Relaxed surfaces of La4Co3O9 (Pnma)

Miller indices refer to the conventional cell with roughly a = 5.5 Å, b = 28.5 Å, c = 5.7 Å. A slab's termination, or an adsorbate's site, needn't be the most stable one. Unless it was free, the lattice is the bulk crystal's, which may come from another functional.

A (100) slab with O added as an adsorbate (Co24La32O73), relaxed in r2SCAN+U with the first 36 atoms held:
129
Lattice="5.6997 0 0 0 28.3974 0 0 0 26.503" pbc="T T F"
O 3.815 2.969 6.719
O 3.814 11.225 6.719
O 4.806 17.482 6.894
O 4.797 25.1 6.89
Co 5.551 2.895 7.708
Co 5.551 11.299 7.708
O 5.044 21.297 7.827
La 3.071 4.828 7.88
La 3.068 9.367 7.88
Co 3.043 17.483 7.879
Co 3.037 25.127 7.89
O 0.337 0.895 8.009
La 2.783 1.297 7.982
La 2.787 12.9 7.981
O 0.339 13.298 8.007
La 5.564 15.627 7.996
La 5.555 26.962 7.991
O 2.264 7.098 8.141
La 0.086 19.178 8.136
La 0.088 23.416 8.134
O 5.303 5.352 8.162
Co 0.325 7.101 8.215
O 5.302 8.85 8.158
O 3.24 15.189 8.17
O 2.458 19.493 8.239
O 2.465 23.115 8.233
O 3.234 27.404 8.176
Co 3.17 21.303 8.365
O 1.53 3.282 8.808
O 1.53 10.915 8.81
O 1.37 17.122 9.061
O 1.353 25.478 9.057
O 4.363 2.888 9.341
O 4.364 11.312 9.342
O 4.184 17.582 9.535
O 4.178 25.03 9.541
Co 2.494 7.091 10.237
O 2.551 0.895 10.519
La 0.068 1.353 10.524
Co 2.795 3.081 10.54
O 3.186 5.303 10.547
Co 2.788 11.115 10.537
O 2.481 13.311 10.533
O 3.474 21.328 10.511
La 5.539 4.808 10.558
O 3.171 8.896 10.557
La 5.538 9.358 10.555
La 0.07 12.826 10.62
La 2.944 15.621 10.606
La 2.974 26.982 10.591
O 5.372 27.43 10.575
O 5.37 15.119 10.692
Co 0.047 17.319 10.696
Co 0.052 25.305 10.717
O 0.57 7.087 10.828
La 2.762 19.103 10.768
O 0.403 19.548 10.76
O 0.424 23.091 10.804
La 2.776 23.542 10.793
Co 5.363 21.317 11.122
O 1.232 10.916 11.737
O 1.281 3.373 11.781
O 1.586 17.143 11.933
O 1.582 25.529 12.016
O 4.111 2.981 12.069
O 4.109 11.24 12.074
O 4.448 17.476 12.266
O 4.436 25.131 12.294
O 0.328 0.956 12.762
Co 0.345 7.051 12.94
La 2.937 4.803 13.224
La 2.94 9.25 13.241
O 5.096 21.314 13.227
La 2.646 1.332 13.326
Co 5.666 2.988 13.317
O 5.299 8.83 13.261
Co 5.648 11.044 13.318
O 0.314 13.244 13.344
La 0.024 27.173 13.34
O 5.302 5.297 13.363
La 2.745 12.749 13.404
La 5.613 15.542 13.382
La 0.138 19.033 13.447
La 0.14 23.609 13.45
O 2.243 7.028 13.547
O 3.199 15.071 13.461
Co 2.895 17.274 13.468
O 2.506 19.528 13.469
O 3.378 27.526 13.498
O 2.548 23.195 13.557
Co 2.928 25.442 13.563
Co 3.166 21.343 13.799
O 1.611 3.175 14.527
O 1.532 10.768 14.459
O 1.302 17.089 14.638
O 1.212 25.474 14.763
O 4.419 2.791 14.918
O 4.33 11.215 14.969
O 1.196 0.093 15.063
O 4.125 17.479 15.193
O 4.097 25.287 15.364
Co 2.514 6.98 15.656
O 3.241 8.802 15.77
O 2.442 13.202 15.811
O 0.339 19.532 15.844
Co 5.298 21.279 15.78
O 0.371 22.995 15.807
La 5.574 4.902 15.856
O 3.141 5.078 15.851
La 5.614 9.162 15.872
O 3.358 21.355 15.894
La 0.133 12.744 16.004
O 5.342 15.085 15.975
La 2.89 15.495 16.009
Co 2.656 10.843 16.121
La 2.589 19.043 16.115
La 2.513 23.623 16.129
Co 2.656 3.106 16.156
O 0.634 7.025 16.172
La 2.753 27.293 16.248
Co 0.117 17.1 16.275
Co 0.011 25.714 16.289
La 5.591 1.343 16.479
O 3.104 1.409 16.755
O 5.029 27.337 16.891
O 0.908 3.305 17.12
O 0.903 10.874 17.095
O 1.856 17.178 17.261
O 1.534 25.54 17.317

A (100) slab with O added as an adsorbate (Co24La32O73, net moment 2 μB), relaxed in r2SCAN+U with the first 36 atoms held:
129
Lattice="5.6997 0 0 0 28.3974 0 0 0 26.503" pbc="T T F"
O 3.815 2.969 6.719
O 3.814 11.225 6.719
O 4.806 17.482 6.894
O 4.797 25.1 6.89
Co 5.551 2.895 7.708
Co 5.551 11.299 7.708
O 5.044 21.297 7.827
La 3.071 4.828 7.88
La 3.068 9.367 7.88
Co 3.043 17.483 7.879
Co 3.037 25.127 7.89
O 0.337 0.895 8.009
La 2.783 1.297 7.982
La 2.787 12.9 7.981
O 0.339 13.298 8.007
La 5.564 15.627 7.996
La 5.555 26.962 7.991
O 2.264 7.098 8.141
La 0.086 19.178 8.136
La 0.088 23.416 8.134
O 5.303 5.352 8.162
Co 0.325 7.101 8.215
O 5.302 8.85 8.158
O 3.24 15.189 8.17
O 2.458 19.493 8.239
O 2.465 23.115 8.233
O 3.234 27.404 8.176
Co 3.17 21.303 8.365
O 1.53 3.282 8.808
O 1.53 10.915 8.81
O 1.37 17.122 9.061
O 1.353 25.478 9.057
O 4.363 2.888 9.341
O 4.364 11.312 9.342
O 4.184 17.582 9.535
O 4.178 25.03 9.541
Co 2.492 7.083 10.235
O 2.563 0.947 10.538
La 0.075 1.317 10.534
Co 2.802 3.063 10.543
La 5.542 4.802 10.532
Co 2.787 11.122 10.535
O 2.48 13.306 10.535
O 3.482 21.311 10.506
O 3.166 5.274 10.555
O 3.171 8.883 10.557
La 5.537 9.37 10.551
La 0.071 12.837 10.617
La 2.945 15.632 10.604
La 2.994 26.968 10.617
O 5.391 27.446 10.562
O 5.37 15.113 10.684
Co 0.048 17.324 10.696
Co 0.056 25.293 10.712
O 0.565 7.078 10.813
La 2.762 19.11 10.769
O 0.406 19.54 10.767
O 0.421 23.083 10.778
La 2.769 23.526 10.809
Co 5.37 21.32 11.13
O 1.238 10.907 11.737
O 1.307 3.398 11.856
O 1.581 17.121 11.935
O 4.259 3.038 12.032
O 1.59 25.535 11.983
O 4.11 11.233 12.068
O 4.448 17.461 12.264
O 4.453 25.141 12.287
O 0.347 0.989 12.795
Co 0.349 7.07 12.917
La 2.939 4.812 13.215
La 2.94 9.269 13.236
O 5.105 21.304 13.23
Co 0.017 3.024 13.269
O 5.299 8.836 13.254
Co 5.649 11.053 13.313
O 0.315 13.24 13.344
La 2.686 1.305 13.393
O 5.286 5.33 13.36
La 2.743 12.762 13.395
La 5.613 15.555 13.381
La 0.139 19.04 13.446
La 0.044 27.15 13.386
O 3.399 27.547 13.36
O 2.244 7.021 13.545
O 3.198 15.059 13.463
Co 2.893 17.273 13.468
O 2.507 19.5 13.458
O 2.515 23.141 13.471
La 0.139 23.624 13.486
Co 2.917 25.404 13.539
Co 3.168 21.328 13.784
O 1.517 3.259 14.518
O 1.525 10.759 14.457
O 1.306 17.069 14.642
O 4.501 2.785 14.651
O 1.247 25.527 14.724
O 4.328 11.212 14.96
O 1.363 0.168 15.058
O 4.129 17.461 15.19
O 4.04 25.221 15.31
Co 2.486 7.015 15.638
La 5.506 4.967 15.838
O 3.23 8.811 15.768
O 2.446 13.177 15.817
O 0.349 19.516 15.84
Co 5.317 21.277 15.773
O 0.345 23.012 15.82
O 3.097 5.096 15.858
La 5.604 9.193 15.871
O 3.377 21.301 15.87
La 0.12 12.763 15.996
O 5.344 15.081 15.983
La 2.886 15.496 16.014
Co 2.644 10.887 16.116
La 2.6 19.04 16.113
O 0.615 7.029 16.177
La 2.54 23.607 16.165
Co 2.48 3.274 16.29
Co 0.121 17.108 16.277
La 2.763 27.142 16.266
La 5.598 1.321 16.377
Co 0.012 25.608 16.378
O 3.172 1.683 16.648
O 5.034 27.489 16.704
O 0.884 10.887 17.095
O 0.815 3.407 17.172
O 1.861 17.161 17.267
O 1.747 25.406 17.376

A (100) slab with O added as an adsorbate (Co24La32O73, net moment 2 μB), relaxed in r2SCAN+U with the first 36 atoms held:
129
Lattice="5.6997 0 0 0 28.3974 0 0 0 26.503" pbc="T T F"
O 3.815 2.969 6.719
O 3.814 11.225 6.719
O 4.806 17.482 6.894
O 4.797 25.1 6.89
Co 5.551 2.895 7.708
Co 5.551 11.299 7.708
O 5.044 21.297 7.827
La 3.071 4.828 7.88
La 3.068 9.367 7.88
Co 3.043 17.483 7.879
Co 3.037 25.127 7.89
O 0.337 0.895 8.009
La 2.783 1.297 7.982
La 2.787 12.9 7.981
O 0.339 13.298 8.007
La 5.564 15.627 7.996
La 5.555 26.962 7.991
O 2.264 7.098 8.141
La 0.086 19.178 8.136
La 0.088 23.416 8.134
O 5.303 5.352 8.162
Co 0.325 7.101 8.215
O 5.302 8.85 8.158
O 3.24 15.189 8.17
O 2.458 19.493 8.239
O 2.465 23.115 8.233
O 3.234 27.404 8.176
Co 3.17 21.303 8.365
O 1.53 3.282 8.808
O 1.53 10.915 8.81
O 1.37 17.122 9.061
O 1.353 25.478 9.057
O 4.363 2.888 9.341
O 4.364 11.312 9.342
O 4.184 17.582 9.535
O 4.178 25.03 9.541
Co 2.494 7.093 10.237
O 2.545 0.888 10.537
La 0.063 1.35 10.534
Co 2.793 3.082 10.542
La 5.541 4.808 10.549
O 3.19 5.306 10.541
Co 2.789 11.116 10.536
O 2.483 13.309 10.532
O 3.481 21.327 10.516
O 3.172 8.898 10.556
La 5.539 9.359 10.554
La 0.071 12.825 10.618
La 2.946 15.62 10.605
La 2.969 26.969 10.578
O 5.37 27.43 10.576
O 5.371 15.117 10.688
Co 0.049 17.317 10.694
Co 0.049 25.303 10.723
O 0.569 7.087 10.828
La 2.765 19.104 10.767
O 0.405 19.55 10.765
O 0.425 23.095 10.809
La 2.775 23.538 10.81
Co 5.37 21.322 11.132
O 1.237 10.914 11.739
O 1.27 3.369 11.769
O 1.587 17.139 11.932
O 1.579 25.533 12.021
O 4.097 2.992 12.081
O 4.114 11.242 12.069
O 4.452 17.47 12.262
O 4.428 25.132 12.297
O 0.283 0.973 12.785
Co 0.349 7.052 12.937
La 2.943 4.82 13.228
La 2.942 9.259 13.239
O 5.11 21.319 13.239
La 2.633 1.322 13.334
Co 5.652 3.014 13.315
O 5.299 8.828 13.26
Co 5.65 11.046 13.316
O 0.319 13.243 13.342
O 5.331 5.285 13.383
La 2.747 12.748 13.402
La 5.616 15.54 13.382
La 0.147 19.026 13.439
La 0.016 27.174 13.355
O 2.244 7.046 13.539
O 3.202 15.065 13.46
Co 2.9 17.267 13.464
O 2.514 19.519 13.455
O 2.543 23.184 13.542
La 0.136 23.628 13.479
Co 2.92 25.425 13.57
O 3.385 27.518 13.566
Co 3.171 21.334 13.782
O 1.621 3.183 14.497
O 1.529 10.769 14.462
O 1.311 17.08 14.636
O 1.252 25.527 14.785
O 1.197 0.098 15.043
O 4.369 2.824 14.969
O 4.333 11.217 14.963
O 4.133 17.468 15.186
O 4.153 25.206 15.36
Co 2.534 6.988 15.655
Co 5.325 21.261 15.748
O 3.177 5.1 15.794
O 3.244 8.815 15.775
O 2.448 13.192 15.816
O 0.353 19.509 15.839
O 0.406 22.971 15.805
La 5.625 4.905 15.856
La 5.618 9.163 15.868
O 3.386 21.328 15.88
La 0.135 12.741 16.003
O 5.348 15.082 15.975
La 2.895 15.488 16.008
Co 2.721 3.086 16.068
Co 2.658 10.848 16.122
La 2.602 19.03 16.112
La 2.558 23.582 16.131
O 0.647 7.021 16.174
La 2.767 27.29 16.198
Co 0.125 17.1 16.272
Co 0.055 25.684 16.388
La 5.616 1.336 16.458
O 3.114 1.344 16.672
O 5.042 27.36 16.809
O 1.109 3.276 17.052
O 0.9 10.871 17.096
O 1.866 17.168 17.262
O 1.558 25.4 17.365

A (100) slab with O added as an adsorbate (Co24La32O73), relaxed in r2SCAN+U with the first 36 atoms held:
129
Lattice="5.6997 0 0 0 28.3974 0 0 0 26.503" pbc="T T F"
O 3.815 2.969 6.719
O 3.814 11.225 6.719
O 4.806 17.482 6.894
O 4.797 25.1 6.89
Co 5.551 2.895 7.708
Co 5.551 11.299 7.708
O 5.044 21.297 7.827
La 3.071 4.828 7.88
La 3.068 9.367 7.88
Co 3.043 17.483 7.879
Co 3.037 25.127 7.89
O 0.337 0.895 8.009
La 2.783 1.297 7.982
La 2.787 12.9 7.981
O 0.339 13.298 8.007
La 5.564 15.627 7.996
La 5.555 26.962 7.991
O 2.264 7.098 8.141
La 0.086 19.178 8.136
La 0.088 23.416 8.134
O 5.303 5.352 8.162
Co 0.325 7.101 8.215
O 5.302 8.85 8.158
O 3.24 15.189 8.17
O 2.458 19.493 8.239
O 2.465 23.115 8.233
O 3.234 27.404 8.176
Co 3.17 21.303 8.365
O 1.53 3.282 8.808
O 1.53 10.915 8.81
O 1.37 17.122 9.061
O 1.353 25.478 9.057
O 4.363 2.888 9.341
O 4.364 11.312 9.342
O 4.184 17.582 9.535
O 4.178 25.03 9.541
Co 2.495 7.094 10.236
O 2.544 0.889 10.522
La 0.065 1.355 10.53
Co 2.792 3.076 10.541
La 5.538 4.813 10.549
O 3.185 5.304 10.538
Co 2.79 11.117 10.536
O 2.483 13.312 10.53
O 3.476 21.333 10.52
O 3.173 8.9 10.555
La 5.541 9.361 10.553
La 0.072 12.826 10.617
La 2.947 15.62 10.605
La 2.968 26.981 10.582
O 5.369 27.431 10.575
O 5.371 15.119 10.686
Co 0.05 17.315 10.692
Co 0.047 25.315 10.723
O 0.569 7.092 10.822
La 2.766 19.104 10.766
O 0.403 19.553 10.765
O 0.417 23.102 10.814
La 2.769 23.546 10.799
Co 5.366 21.326 11.132
O 1.259 3.358 11.75
O 1.24 10.918 11.74
O 1.586 17.142 11.931
O 1.579 25.544 12.02
O 4.08 2.982 12.094
O 4.118 11.248 12.068
O 4.451 17.468 12.26
O 4.428 25.163 12.303
O 0.285 0.968 12.778
Co 0.343 7.057 12.931
La 2.928 4.829 13.222
La 2.944 9.263 13.237
O 5.11 21.325 13.244
Co 5.654 3.002 13.314
O 5.301 8.834 13.256
Co 5.653 11.049 13.316
O 0.322 13.246 13.343
La 2.623 1.356 13.367
O 5.323 5.287 13.353
La 2.75 12.749 13.403
La 5.618 15.54 13.382
La 0.149 19.025 13.432
O 2.516 19.521 13.446
La 0.008 27.194 13.365
O 2.239 7.056 13.534
O 3.203 15.067 13.46
Co 2.901 17.266 13.462
O 2.539 23.189 13.528
La 0.133 23.642 13.465
Co 2.915 25.433 13.571
O 3.377 27.53 13.613
Co 3.165 21.339 13.766
O 1.589 3.245 14.48
O 1.532 10.772 14.463
O 1.312 17.085 14.635
O 1.247 25.542 14.775
O 4.361 2.76 15.007
O 4.338 11.22 14.963
O 1.205 0.152 15.08
O 4.135 17.47 15.185
O 4.149 25.18 15.355
Co 2.562 6.993 15.649
Co 5.323 21.269 15.707
La 5.652 4.895 15.82
O 3.256 5.133 15.784
O 3.257 8.823 15.773
O 2.452 13.196 15.816
O 0.357 19.521 15.825
O 0.4 22.983 15.795
La 5.63 9.157 15.863
O 3.383 21.329 15.865
La 0.138 12.739 16.005
O 5.35 15.082 15.974
La 2.897 15.488 16.007
Co 2.741 3.056 16.148
Co 2.665 10.847 16.122
La 2.601 19.032 16.106
La 2.556 23.569 16.122
O 0.669 7.01 16.153
La 2.758 27.275 16.195
Co 0.126 17.097 16.27
Co 0.046 25.652 16.377
La 5.588 1.301 16.535
O 3.168 1.291 16.799
O 5.039 27.338 16.793
O 1.145 3.256 17.103
O 0.908 10.867 17.094
O 1.863 17.171 17.258
O 1.548 25.39 17.356

A (100) slab with O added as an adsorbate (Co24La32O73, net moment 2 μB), relaxed in r2SCAN+U with the first 36 atoms held:
129
Lattice="5.6997 0 0 0 28.3974 0 0 0 26.503" pbc="T T F"
O 3.815 2.969 6.719
O 3.814 11.225 6.719
O 4.806 17.482 6.894
O 4.797 25.1 6.89
Co 5.551 2.895 7.708
Co 5.551 11.299 7.708
O 5.044 21.297 7.827
La 3.071 4.828 7.88
La 3.068 9.367 7.88
Co 3.043 17.483 7.879
Co 3.037 25.127 7.89
O 0.337 0.895 8.009
La 2.783 1.297 7.982
La 2.787 12.9 7.981
O 0.339 13.298 8.007
La 5.564 15.627 7.996
La 5.555 26.962 7.991
O 2.264 7.098 8.141
La 0.086 19.178 8.136
La 0.088 23.416 8.134
O 5.303 5.352 8.162
Co 0.325 7.101 8.215
O 5.302 8.85 8.158
O 3.24 15.189 8.17
O 2.458 19.493 8.239
O 2.465 23.115 8.233
O 3.234 27.404 8.176
Co 3.17 21.303 8.365
O 1.53 3.282 8.808
O 1.53 10.915 8.81
O 1.37 17.122 9.061
O 1.353 25.478 9.057
O 4.363 2.888 9.341
O 4.364 11.312 9.342
O 4.184 17.582 9.535
O 4.178 25.03 9.541
Co 2.496 7.082 10.238
O 2.567 0.915 10.463
La 0.082 1.335 10.527
La 5.531 4.818 10.543
O 3.161 5.267 10.547
La 5.539 9.368 10.549
Co 2.788 11.12 10.534
O 2.482 13.311 10.527
O 3.477 21.33 10.516
Co 2.802 3.043 10.555
O 3.172 8.888 10.555
La 0.07 12.832 10.619
La 2.945 15.623 10.604
La 2.97 26.993 10.584
O 5.367 27.43 10.574
O 5.37 15.119 10.685
Co 0.048 17.317 10.692
Co 0.049 25.302 10.725
O 0.564 7.093 10.791
La 2.764 19.106 10.767
O 0.403 19.551 10.762
O 0.421 23.099 10.809
La 2.772 23.545 10.803
Co 5.366 21.324 11.13
O 1.239 10.919 11.738
O 1.269 3.383 11.816
O 1.583 17.139 11.931
O 1.59 25.548 12.019
O 4.232 2.958 12.062
O 4.113 11.247 12.065
O 4.448 17.468 12.259
O 4.431 25.143 12.304
O 0.422 0.958 12.758
Co 0.342 7.075 12.909
La 2.939 4.822 13.229
O 5.3 8.848 13.248
La 2.939 9.265 13.234
O 5.104 21.312 13.236
Co 5.699 3.011 13.251
O 5.274 5.336 13.285
Co 5.648 11.053 13.312
O 0.315 13.246 13.336
La 0.037 27.171 13.349
La 2.745 12.752 13.401
La 5.612 15.543 13.383
La 0.143 19.023 13.436
O 2.238 7.041 13.513
O 3.199 15.064 13.458
Co 2.896 17.264 13.462
O 2.508 19.516 13.452
O 2.537 23.178 13.538
La 0.129 23.621 13.485
La 2.669 1.321 13.594
Co 2.92 25.414 13.58
O 3.397 27.515 13.638
Co 3.166 21.33 13.778
O 1.463 3.274 14.45
O 1.525 10.775 14.458
O 1.309 17.077 14.636
O 4.498 2.816 14.665
O 1.236 25.509 14.794
O 4.329 11.225 14.96
O 1.125 0.045 15.081
O 4.13 17.462 15.181
O 4.135 25.18 15.371
Co 2.514 7.005 15.635
La 5.544 4.926 15.838
O 3.167 5.13 15.792
O 3.238 8.822 15.758
O 2.444 13.193 15.816
O 0.342 19.488 15.842
Co 5.316 21.24 15.752
O 0.394 22.947 15.8
La 5.612 9.172 15.864
O 3.377 21.311 15.876
La 0.131 12.746 16.004
O 5.346 15.082 15.976
La 2.892 15.486 16.01
Co 2.654 10.856 16.118
La 2.599 19.021 16.109
La 2.544 23.557 16.139
O 0.635 7.034 16.153
La 2.745 27.228 16.213
Co 2.515 3.195 16.252
Co 0.121 17.105 16.271
O 3.167 1.304 16.414
Co 0.031 25.666 16.409
La 5.501 1.316 16.46
O 4.995 27.3 16.898
O 0.898 10.875 17.095
O 0.761 3.294 17.164
O 1.862 17.162 17.264
O 1.536 25.355 17.378

A (100) slab with O added as an adsorbate (Co24La32O73, net moment 4 μB), relaxed in r2SCAN+U with the first 36 atoms held:
129
Lattice="5.6997 0 0 0 28.3974 0 0 0 26.503" pbc="T T F"
O 3.815 2.969 6.719
O 3.814 11.225 6.719
O 4.806 17.482 6.894
O 4.797 25.1 6.89
Co 5.551 2.895 7.708
Co 5.551 11.299 7.708
O 5.044 21.297 7.827
La 3.071 4.828 7.88
La 3.068 9.367 7.88
Co 3.043 17.483 7.879
Co 3.037 25.127 7.89
O 0.337 0.895 8.009
La 2.783 1.297 7.982
La 2.787 12.9 7.981
O 0.339 13.298 8.007
La 5.564 15.627 7.996
La 5.555 26.962 7.991
O 2.264 7.098 8.141
La 0.086 19.178 8.136
La 0.088 23.416 8.134
O 5.303 5.352 8.162
Co 0.325 7.101 8.215
O 5.302 8.85 8.158
O 3.24 15.189 8.17
O 2.458 19.493 8.239
O 2.465 23.115 8.233
O 3.234 27.404 8.176
Co 3.17 21.303 8.365
O 1.53 3.282 8.808
O 1.53 10.915 8.81
O 1.37 17.122 9.061
O 1.353 25.478 9.057
O 4.363 2.888 9.341
O 4.364 11.312 9.342
O 4.184 17.582 9.535
O 4.178 25.03 9.541
Co 2.49 7.084 10.24
La 0.083 1.351 10.527
Co 2.806 3.098 10.544
La 5.54 4.818 10.546
O 3.179 5.287 10.509
Co 2.786 11.113 10.537
O 2.482 13.308 10.539
O 3.478 21.316 10.518
O 2.549 0.922 10.556
O 3.168 8.891 10.554
La 5.534 9.353 10.556
La 0.07 12.824 10.621
La 2.946 15.62 10.605
La 2.989 26.986 10.627
O 5.402 27.449 10.586
O 5.367 15.117 10.692
Co 0.048 17.32 10.703
Co 0.052 25.316 10.697
O 0.563 7.084 10.835
La 2.763 19.097 10.774
O 0.403 19.542 10.777
O 0.412 23.08 10.782
La 2.769 23.537 10.775
Co 5.364 21.313 11.124
O 1.23 10.905 11.736
O 1.299 3.352 11.796
O 1.588 17.123 11.941
O 4.196 3.076 12.042
O 1.564 25.508 11.993
O 4.106 11.232 12.073
O 4.409 25.114 12.241
O 4.458 17.467 12.279
O 0.135 1.061 12.839
Co 0.335 7.025 12.954
La 2.93 9.249 13.235
Co 5.646 3.011 13.287
La 2.914 4.795 13.315
O 5.293 8.81 13.267
Co 5.644 11.039 13.315
O 0.316 13.244 13.332
O 5.112 21.337 13.259
O 3.362 27.51 13.318
La 2.69 1.318 13.401
O 5.327 5.242 13.368
La 2.747 12.749 13.406
La 5.624 15.546 13.379
O 2.53 19.501 13.442
La 0.117 23.646 13.393
La 0.007 27.191 13.376
O 2.242 7.028 13.517
O 3.2 15.077 13.486
Co 2.903 17.28 13.48
La 0.148 19.047 13.465
O 2.49 23.139 13.524
Co 2.904 25.429 13.516
Co 3.166 21.32 13.772
O 1.418 3.181 14.482
O 1.525 10.776 14.456
O 1.306 17.112 14.656
O 1.208 25.491 14.695
O 4.306 2.79 14.78
O 1.318 0.094 14.935
O 4.327 11.211 14.962
O 4.152 17.497 15.228
O 4.079 25.2 15.228
Co 2.503 6.987 15.654
Co 5.324 21.418 15.734
O 3.158 5.127 15.795
O 3.224 8.811 15.766
O 2.444 13.202 15.814
O 0.413 19.694 15.802
La 5.541 4.858 15.926
La 5.602 9.142 15.864
O 3.388 21.329 15.874
O 0.231 23.245 15.893
La 0.136 12.724 16
O 5.341 15.065 15.969
La 2.899 15.49 16.008
O 0.614 6.999 16.149
Co 2.652 10.829 16.12
La 2.59 19.051 16.137
La 2.56 23.595 16.09
Co 2.604 3.022 16.215
Co 0.031 25.395 16.199
La 2.738 27.217 16.249
Co 0.125 17.045 16.294
La 5.544 1.248 16.384
O 5.205 27.138 16.555
O 3.243 1.155 16.691
O 0.82 3.183 17.136
O 0.895 10.854 17.092
O 1.84 17.165 17.274
O 1.616 25.378 17.251

A (100) slab with O added as an adsorbate (Co24La32O73, net moment 2 μB), relaxed in r2SCAN+U with the first 36 atoms held:
129
Lattice="5.6997 0 0 0 28.3974 0 0 0 26.503" pbc="T T F"
O 3.815 2.969 6.719
O 3.814 11.225 6.719
O 4.806 17.482 6.894
O 4.797 25.1 6.89
Co 5.551 2.895 7.708
Co 5.551 11.299 7.708
O 5.044 21.297 7.827
La 3.071 4.828 7.88
La 3.068 9.367 7.88
Co 3.043 17.483 7.879
Co 3.037 25.127 7.89
O 0.337 0.895 8.009
La 2.783 1.297 7.982
La 2.787 12.9 7.981
O 0.339 13.298 8.007
La 5.564 15.627 7.996
La 5.555 26.962 7.991
O 2.264 7.098 8.141
La 0.086 19.178 8.136
La 0.088 23.416 8.134
O 5.303 5.352 8.162
Co 0.325 7.101 8.215
O 5.302 8.85 8.158
O 3.24 15.189 8.17
O 2.458 19.493 8.239
O 2.465 23.115 8.233
O 3.234 27.404 8.176
Co 3.17 21.303 8.365
O 1.53 3.282 8.808
O 1.53 10.915 8.81
O 1.37 17.122 9.061
O 1.353 25.478 9.057
O 4.363 2.888 9.341
O 4.364 11.312 9.342
O 4.184 17.582 9.535
O 4.178 25.03 9.541
Co 2.495 7.089 10.24
O 2.546 0.899 10.5
La 0.089 1.351 10.529
La 5.538 4.833 10.529
O 3.177 5.288 10.529
O 3.168 8.897 10.547
Co 2.786 11.116 10.532
O 2.481 13.309 10.529
O 3.479 21.322 10.514
Co 2.803 3.059 10.555
La 5.535 9.364 10.555
La 0.069 12.828 10.619
La 2.945 15.619 10.605
La 2.975 26.982 10.588
O 5.393 27.439 10.607
O 5.369 15.118 10.682
Co 0.048 17.314 10.693
Co 0.054 25.288 10.72
O 0.563 7.095 10.808
La 2.763 19.1 10.767
O 0.404 19.544 10.762
O 0.424 23.09 10.798
La 2.775 23.532 10.808
Co 5.369 21.317 11.128
O 1.258 3.361 11.744
O 1.238 10.915 11.74
O 1.582 17.134 11.933
O 1.593 25.529 12.006
O 4.146 3.014 12.087
O 4.112 11.243 12.061
O 4.446 17.464 12.259
O 4.438 25.124 12.295
O 0.198 1.065 12.847
Co 0.331 7.045 12.928
Co 5.654 3.03 13.246
O 5.288 8.823 13.25
La 2.929 9.268 13.234
O 5.107 21.303 13.232
La 2.915 4.828 13.266
O 5.329 5.254 13.314
Co 5.641 11.049 13.312
O 0.314 13.245 13.332
La 0.027 27.167 13.312
La 2.74 12.746 13.399
La 5.612 15.538 13.383
La 0.144 19.015 13.44
O 2.235 7.053 13.493
O 3.199 15.059 13.458
Co 2.897 17.258 13.463
O 2.507 19.508 13.454
O 2.545 23.168 13.528
La 0.133 23.611 13.486
O 3.385 27.498 13.545
La 2.696 1.311 13.593
Co 2.923 25.405 13.565
Co 3.172 21.319 13.778
O 1.412 3.217 14.417
O 1.512 10.776 14.462
O 1.311 17.07 14.639
O 1.243 25.496 14.771
O 4.343 2.882 14.86
O 1.15 0.005 14.999
O 4.319 11.22 14.951
O 4.133 17.457 15.181
O 4.153 25.183 15.347
Co 2.507 7.012 15.634
O 3.127 5.142 15.739
O 3.222 8.83 15.765
O 2.441 13.185 15.819
O 0.348 19.486 15.845
Co 5.322 21.235 15.757
O 0.408 22.938 15.797
La 5.613 4.878 15.893
La 5.597 9.166 15.863
O 3.384 21.303 15.874
La 0.125 12.736 16.002
O 5.345 15.076 15.978
La 2.892 15.476 16.011
Co 2.752 3.117 16.093
O 0.616 7.023 16.127
Co 2.642 10.855 16.121
La 2.6 19.011 16.113
La 2.561 23.555 16.126
La 2.779 27.233 16.213
Co 0.123 17.09 16.274
O 3.122 1.197 16.379
La 5.607 1.326 16.387
Co 0.061 25.666 16.387
O 5.051 27.311 16.858
O 1.004 3.227 17.062
O 0.883 10.87 17.097
O 1.865 17.153 17.266
O 1.558 25.338 17.366
